Relaxed structures: Fm-3m Al(100) on Fm-3m ZrN(100)

5 cells of Al(100) on 4 of ZrN(100), with [031] along [011]; the film is strained by +3.0% and +3.0% in the plane and −2.9% along its normal. The learned potential PET-MAD placed the film on the substrate, for up to three pairs of terminations. DFT then relaxed up to 6 Å on each side of the interface, with the rest of the substrate held and the rest of the film rigid, and the same atoms of each slab alone.

The interface (Al30N24Zr24), relaxed in r2SCAN+rVV10:
78
Lattice="6.4773 0 0 0 6.4773 0 0 0 38.4" pbc="T T F"
N 0.004 0.001 7.137
N 3.243 0.001 7.137
N 0.004 3.24 7.137
N 3.243 3.24 7.137
Zr 1.621 1.62 7.341
Zr 4.859 1.62 7.341
Zr 1.621 4.858 7.341
Zr 4.859 4.858 7.341
N 1.621 1.619 9.492
N 4.86 1.619 9.492
Zr -0.001 3.237 9.525
Zr 3.238 3.237 9.525
N 1.621 4.857 9.492
N 4.86 4.857 9.492
Zr -0.001 6.476 9.525
Zr 3.238 6.476 9.525
N 0 0 11.802
N 3.239 0 11.802
Zr 1.619 1.619 11.802
Zr 4.858 1.619 11.802
N 0 3.239 11.802
N 3.239 3.239 11.802
Zr 1.619 4.858 11.802
Zr 4.858 4.858 11.802
Zr 0 0 14.092
Zr 3.239 0 14.092
N 1.619 1.619 14.092
N 4.858 1.619 14.092
Zr 0 3.239 14.092
Zr 3.239 3.239 14.092
N 1.619 4.858 14.092
N 4.858 4.858 14.092
Zr 1.619 1.619 16.416
Zr 4.858 1.619 16.373
Zr 1.619 4.858 16.373
Zr 4.858 4.858 16.368
N 0.003 0.003 16.451
N 3.236 0.003 16.451
N 0.003 3.236 16.451
N 3.236 3.235 16.451
N 4.858 1.619 18.558
N 1.619 4.857 18.558
N 4.858 4.857 18.571
Zr 3.298 0.003 18.732
N 1.619 1.619 18.728
Zr 6.418 3.235 18.73
Zr 3.235 3.298 18.731
Zr 0.003 6.418 18.731
Al 1.617 1.616 20.844
Al 5.529 0.314 21.525
Al 4.179 2.912 21.526
Al 0.316 4.177 21.527
Al 2.914 5.527 21.525
Al 3.525 0.983 23.399
Al 6.183 2.241 23.399
Al 2.244 3.522 23.399
Al 4.853 4.852 23.438
Al 0.986 6.18 23.399
Al 5.48 0.323 25.357
Al 1.615 1.612 25.366
Al 4.227 2.901 25.357
Al 0.326 4.225 25.357
Al 2.904 5.478 25.357
Al 3.558 0.965 27.303
Al 6.149 2.26 27.303
Al 2.263 3.555 27.303
Al 4.854 4.851 27.303
Al 0.968 6.146 27.303
Al 5.501 0.316 29.266
Al 1.614 1.611 29.266
Al 4.205 2.907 29.266
Al 0.319 4.202 29.266
Al 2.91 5.498 29.266
Al 3.557 0.963 31.247
Al 6.148 2.258 31.247
Al 2.261 3.554 31.247
Al 4.852 4.849 31.247
Al 0.966 6.144 31.247

The strained slab of Fm-3m Al(100) alone (Al30), relaxed in r2SCAN+rVV10:
30
Lattice="6.4773 0 0 0 6.4773 0 0 0 23.04" pbc="T T F"
Al 5.503 0.314 6.591
Al 1.617 1.61 6.591
Al 4.208 2.905 6.591
Al 0.321 4.201 6.591
Al 2.912 5.496 6.591
Al 3.56 0.962 8.573
Al 6.151 2.258 8.573
Al 2.265 3.553 8.573
Al 4.856 4.849 8.573
Al 0.969 6.144 8.573
Al 5.505 0.316 10.533
Al 1.618 1.612 10.533
Al 4.209 2.907 10.533
Al 0.323 4.202 10.533
Al 2.914 5.498 10.533
Al 3.562 0.965 12.505
Al 6.153 2.261 12.505
Al 2.266 3.556 12.505
Al 4.857 4.852 12.505
Al 0.971 6.147 12.505
Al 5.504 0.317 14.468
Al 1.618 1.612 14.468
Al 4.209 2.907 14.468
Al 0.322 4.203 14.468
Al 2.913 5.498 14.468
Al 3.56 0.963 16.449
Al 6.151 2.259 16.449
Al 2.265 3.554 16.449
Al 4.856 4.85 16.449
Al 0.969 6.145 16.449
